Relaxed structures: Fm-3m HfO2(110) on Pnma P2O5(100)

2 cells of HfO2(110) on 1 of P2O5(100), with [001] along [010]; the film is strained by −0.4% and −3.0% in the plane and +1.2% along its normal. The learned potential PET-MAD placed the film on the substrate, for up to three pairs of terminations. DFT then relaxed up to 6 Å on each side of the interface, with the rest of the substrate held and the rest of the film rigid, and the same atoms of each slab alone.

The interface (22 Hf, 84 O and 16 P atoms), relaxed in r2SCAN+rVV10:
122
Lattice="4.8876 0 0 0 7.0947 0 0 0 53.76" pbc="T T F"
O 3.651 6.561 7.338
P 3.666 5.934 8.631
O 0.006 4.971 8.913
O 2.451 4.96 8.93
O 3.665 2.228 9.038
P 1.223 4.912 9.921
O 3.667 6.874 9.915
P 3.665 1.339 10.174
O 1.217 3.374 10.272
O 1.219 5.878 10.995
O 0.008 1.429 11.164
O 2.433 1.428 11.163
P 1.22 2.371 11.482
O 3.665 4.155 11.832
O 1.221 2.894 12.839
P 3.666 4.648 13.201
O 2.451 5.58 13.549
O 4.88 5.58 13.549
O 3.666 1.127 13.632
O 3.666 3.616 14.38
P 1.222 5.626 14.529
P 3.666 2.079 14.713
O 1.222 0.069 14.862
O 1.222 4.675 15.61
O 0.007 2.033 15.693
O 2.437 2.033 15.693
P 1.222 1.107 16.034
O 3.666 6.475 16.362
O 1.222 0.62 17.403
P 3.666 5.988 17.731
O 2.451 5.062 18.072
O 4.88 5.062 18.072
O 3.666 2.42 18.155
O 3.666 7.026 18.903
P 1.222 5.016 19.052
P 3.666 1.468 19.236
O 1.222 3.479 19.385
O 1.222 5.967 20.133
O 0.007 1.515 20.216
O 2.437 1.515 20.216
P 1.222 2.447 20.566
O 3.666 4.183 20.908
O 1.222 2.944 21.933
P 3.667 4.729 22.258
O 2.456 5.68 22.559
O 4.877 5.681 22.559
O 3.667 1.248 22.763
O 3.667 3.747 23.486
P 1.223 5.78 23.544
O 1.223 0.259 23.759
P 3.667 2.213 23.84
O 1.222 4.898 24.684
O 0.005 2.148 24.834
O 2.442 2.149 24.833
P 1.224 1.179 25.052
O 1.226 0.412 26.269
O 0.023 2.29 28.288
O 2.416 2.298 28.311
O 0.018 5.811 28.336
O 2.415 5.803 28.345
Hf 1.187 0.488 28.549
Hf 1.191 4.061 28.587
Hf 3.638 2.275 29.993
Hf 3.642 5.827 30.029
O 2.397 0.507 30.16
O 4.832 0.515 30.163
O 2.396 4.047 30.187
O 4.833 4.039 30.181
Hf 1.244 0.51 32.027
O 0.085 2.276 31.991
O 2.544 2.273 31.957
Hf 1.242 4.045 32.035
O 0.081 5.825 31.972
O 2.538 5.829 31.963
O 0.021 0.504 33.779
O 2.452 0.504 33.779
Hf 3.679 2.278 33.779
O 0.021 4.051 33.779
O 2.452 4.051 33.779
Hf 3.679 5.825 33.779
Hf 1.236 0.504 35.582
O 0.008 2.278 35.582
O 2.465 2.277 35.583
Hf 1.236 4.051 35.582
O 0.008 5.825 35.582
O 2.465 5.825 35.583
O 0.021 0.504 37.386
O 2.452 0.504 37.385
Hf 3.679 2.278 37.386
O 0.021 4.051 37.386
O 2.452 4.051 37.385
Hf 3.679 5.825 37.386
Hf 1.236 0.504 39.189
O 0.008 2.278 39.189
O 2.465 2.277 39.19
Hf 1.236 4.051 39.189
O 0.008 5.825 39.189
O 2.465 5.825 39.19
O 0.021 0.504 40.993
O 2.452 0.504 40.992
Hf 3.679 2.278 40.993
O 0.021 4.051 40.993
O 2.452 4.051 40.992
Hf 3.679 5.825 40.993
Hf 1.238 0.506 42.733
Hf 1.238 4.053 42.733
O 0.024 2.277 42.797
O 2.481 2.277 42.801
O 0.024 5.825 42.797
O 2.481 5.825 42.801
O 2.443 0.503 44.592
O 4.884 0.504 44.596
O 2.443 4.051 44.592
O 4.884 4.051 44.596
Hf 3.671 2.276 44.75
Hf 3.671 5.824 44.75
Hf 1.227 0.503 46.196
Hf 1.227 4.05 46.196
O 0.042 2.276 46.446
O 2.429 2.275 46.438
O 0.042 5.823 46.446
O 2.429 5.822 46.438

The strained slab of Fm-3m HfO2(110) alone (22 Hf and 44 O atoms), relaxed in r2SCAN+rVV10:
66
Lattice="4.8876 0 0 0 7.0947 0 0 0 32" pbc="T T F"
O 0.028 2.318 6.941
O 0.028 5.862 6.945
O 2.415 2.314 6.954
O 2.415 5.865 6.952
Hf 1.204 0.542 7.19
Hf 1.202 4.09 7.19
Hf 3.651 2.316 8.624
Hf 3.651 5.863 8.626
O 2.415 0.541 8.793
O 4.856 0.544 8.791
O 2.416 4.091 8.791
O 4.856 4.088 8.793
Hf 1.238 0.543 10.65
O 0.052 2.315 10.6
O 2.511 2.317 10.583
Hf 1.238 4.089 10.649
O 0.052 5.864 10.597
O 2.51 5.863 10.585
O 0.019 0.542 12.398
O 2.45 0.543 12.397
Hf 3.677 2.317 12.397
O 0.019 4.09 12.398
O 2.45 4.09 12.397
Hf 3.677 5.864 12.397
Hf 1.234 0.543 14.201
O 0.006 2.316 14.2
O 2.462 2.316 14.201
Hf 1.234 4.09 14.201
O 0.006 5.864 14.2
O 2.462 5.863 14.201
O 0.019 0.542 16.005
O 2.45 0.543 16.004
Hf 3.677 2.317 16.004
O 0.019 4.09 16.005
O 2.45 4.09 16.004
Hf 3.677 5.864 16.004
Hf 1.234 0.543 17.808
O 0.006 2.316 17.807
O 2.462 2.316 17.808
Hf 1.234 4.09 17.808
O 0.006 5.864 17.807
O 2.462 5.863 17.808
O 0.019 0.542 19.611
O 2.45 0.543 19.611
Hf 3.677 2.317 19.611
O 0.019 4.09 19.611
O 2.45 4.09 19.611
Hf 3.677 5.864 19.611
Hf 1.236 0.545 21.351
O 0.022 2.316 21.416
O 2.479 2.316 21.419
Hf 1.236 4.092 21.351
O 0.022 5.863 21.416
O 2.479 5.863 21.419
O 2.441 0.542 23.211
O 4.882 0.542 23.215
O 2.441 4.089 23.211
O 4.882 4.09 23.215
Hf 3.669 2.315 23.369
Hf 3.669 5.862 23.369
Hf 1.225 0.542 24.815
Hf 1.225 4.089 24.815
O 0.04 2.314 25.064
O 2.427 2.313 25.057
O 0.04 5.862 25.064
O 2.427 5.861 25.057
